Relaxed point defects in Ba3Si4Se (Pnma)

Each is one defect in a periodic cell, named by the atoms that it adds and removes. Nearby atoms may have rearranged, and its site needn't be the most stable one. Unless it was free, the lattice is the bulk crystal's, which may come from another functional.

One Se vacancy (Ba24Se7Si32), relaxed in r2SCAN:
63
Lattice="-8.979 0 8.7513 -8.979 0 -8.7513 -17.958 -12.9126 0" pbc="T T T"
Ba -22.792 -9.682 -7.87
Ba -15.935 -5.732 -6.829
Ba -11.41 -0.702 -6.328
Si -13.587 -3.193 -5.986
Si -21.781 -10.914 -4.741
Si -21.817 -8.487 -4.732
Si -23.866 -9.741 -4.637
Se -17.958 -6.456 -4.376
Si -12.05 -3.171 -4.114
Si -14.099 -4.426 -4.02
Si -14.135 -1.998 -4.01
Ba -8.607 -3.31 -3.47
Ba -17.613 -3.224 -3.478
Si -22.329 -9.719 -2.765
Ba -24.461 -7.207 -2.456
Ba -15.47 -7.198 -2.466
Ba -24.506 -12.211 -2.424
Ba -28.993 -12.22 -1.943
Ba -19.988 -12.185 -1.941
Ba -19.981 -7.181 -1.922
Si -26.822 -9.741 -1.651
Si -17.818 -9.694 -1.615
Ba -13.124 -3.23 -0.881
Si -9.656 -4.433 -0.351
Si -9.628 -2.001 -0.375
Si -18.622 -4.419 -0.311
Si -18.616 -1.991 -0.341
Si -16.562 -3.2 -0.237
Si -7.585 -3.238 -0.249
Se -22.447 -6.456 0
Se -13.468 -6.456 0
Se -13.468 0 0
Se -4.489 0 0
Si -28.333 -9.713 0.237
Si -19.352 -9.675 0.249
Si -26.279 -10.921 0.341
Si -26.273 -8.494 0.311
Si -17.309 -10.911 0.375
Si -17.281 -8.48 0.351
Ba -22.788 -9.69 0.872
Si -9.119 -3.219 1.615
Si -18.073 -3.172 1.651
Ba -15.944 -5.719 1.914
Ba -15.902 -0.693 1.943
Ba -6.949 -0.727 1.941
Ba -11.429 -0.729 2.433
Ba -20.434 -5.706 2.456
Ba -11.467 -5.715 2.466
Si -13.615 -3.215 2.774
Ba -27.281 -9.688 3.478
Ba -18.33 -9.602 3.47
Si -21.708 -10.883 4.01
Si -21.786 -8.458 4.017
Si -23.814 -9.725 4.093
Se -17.958 -6.456 4.376
Se -8.979 0 4.376
Si -14.129 -4.455 4.734
Si -12.102 -3.187 4.658
Si -14.208 -2.029 4.741
Si -22.301 -9.698 5.977
Ba -24.487 -12.184 6.319
Ba -19.971 -7.193 6.837
Ba -13.128 -3.223 7.879
